Relaxed point defects in NaCrGe2O6 (C2/c)

Each is one defect in a periodic cell, named by the atoms that it adds and removes. Nearby atoms may have rearranged, and its site needn't be the most stable one. Unless it was free, the lattice is the bulk crystal's, which may come from another functional.

One O vacancy (Cr12Ge24Na12O71, net moment 36 μB), relaxed in r2SCAN+U:
119
Lattice="1.6382 -8.8273 -5.2087 -3.3316 13.2409 -5.2205 8.2461 13.2409 -10.4057" pbc="T T T"
Cr 6.141 16.886 -19.532
O 7.086 13.411 -18.201
O 6.584 16.938 -17.568
O 6.822 10.832 -17.266
Na 5.328 14.984 -16.925
Cr 5.32 18.439 -16.929
Na 5.326 23.808 -16.916
Ge 7.368 12.391 -16.783
O 4.045 16.946 -16.286
O 8.54 9.007 -15.626
O 6.261 13.067 -15.604
O 3.521 13.334 -15.556
O 5.773 9.559 -14.954
O 5.762 18.375 -14.961
O 5.98 15.647 -14.674
O 5.995 6.834 -14.642
Ge 7.448 9.683 -14.43
Ge 2.45 14.08 -14.39
Cr 4.515 8.065 -14.319
Na 4.53 11.503 -14.324
Cr 4.506 16.876 -14.324
Na 4.521 20.342 -14.316
Ge 6.539 5.268 -14.182
Ge 1.58 9.681 -14.192
Ge 6.541 14.093 -14.191
O 7.99 11.244 -13.956
O 3 15.666 -13.997
O 8.218 5.146 -13.676
O 3.262 9.569 -13.687
O 3.268 18.38 -13.694
O 5.434 4.575 -13.004
O 7.72 8.678 -12.999
O 5.438 13.416 -13.007
O 2.707 21.953 -12.968
O 2.697 13.154 -12.906
O 4.947 16.934 -12.351
O 4.958 8.134 -12.349
O 5.165 2.002 -12.019
O 0.236 6.383 -12.012
O 5.167 10.84 -12.05
Na 3.827 6.219 -11.759
Ge 6.626 7.993 -11.817
Ge 1.611 12.391 -11.755
Ge 6.622 16.808 -11.834
Cr 3.687 9.617 -11.711
Na 3.714 14.992 -11.707
Cr 3.698 18.437 -11.718
Ge 5.694 3.574 -11.565
Ge 0.781 7.959 -11.577
Ge 5.71 12.402 -11.583
O 7.157 6.418 -11.367
O 2.184 10.814 -11.37
O 2.19 19.642 -11.402
O 7.161 15.25 -11.349
O 2.466 8.098 -11.093
O 7.384 12.519 -11.069
O 2.454 16.932 -11.081
O 4.57 4.294 -10.406
O -0.309 8.663 -10.396
O 6.879 8.982 -10.374
O 4.614 13.095 -10.403
O 1.851 13.288 -10.249
O -0.841 5.115 -9.762
O 4.112 0.713 -9.706
O 4.11 9.556 -9.729
O -0.627 2.403 -9.465
Ge 0.928 5.066 -9.477
O -0.604 11.262 -9.469
O 4.352 -1.998 -9.425
O 4.406 6.849 -9.429
Ge 5.782 9.687 -9.2
Cr 2.862 -0.789 -9.085
Cr 2.878 8.018 -9.121
Na 2.883 11.476 -9.084
Ge 0.784 14.097 -9.111
Ge -0.062 0.853 -8.978
Na 2.924 2.588 -9
Ge 4.921 5.273 -8.962
O 1.504 6.636 -8.96
Ge -0.061 9.707 -8.986
O 6.332 11.256 -8.759
O 1.382 15.681 -8.786
O 1.607 0.711 -8.443
O 1.599 9.524 -8.444
O 1.133 4.165 -7.925
O 3.831 -4.292 -7.799
O 3.832 4.537 -7.806
O -1.148 9.027 -7.789
O 1.004 13.261 -7.565
O 3.283 -0.733 -7.102
O 3.269 8.093 -7.126
O -1.69 12.515 -7.105
O -1.45 6.434 -6.86
O 3.56 1.98 -6.793
Ge 0.03 3.566 -6.692
Na 2.006 6.111 -6.572
Ge 4.943 7.97 -6.595
Na 2.031 -2.694 -6.496
Cr 2.044 0.774 -6.466
Cr 2.025 9.632 -6.466
Ge 4.106 3.553 -6.354
Ge -0.894 7.988 -6.38
Ge -0.068 12.533 -6.349
O 0.563 2.015 -6.157
O 0.595 10.948 -6.039
O 0.781 8.119 -5.859
O 0.792 -0.717 -5.846
O 0.29 4.61 -5.276
O 3.005 4.277 -5.205
O -1.982 8.66 -5.186
O 2.461 0.742 -4.48
Ge -0.801 5.254 -4.057
Na 1.294 -6.16 -3.913
Cr 1.236 -0.77 -3.863
Na 1.205 2.696 -3.895
O -0.258 6.808 -3.554
O -0.034 0.732 -3.26
O -0.533 4.223 -2.639
Cr 0.392 0.767 -1.284
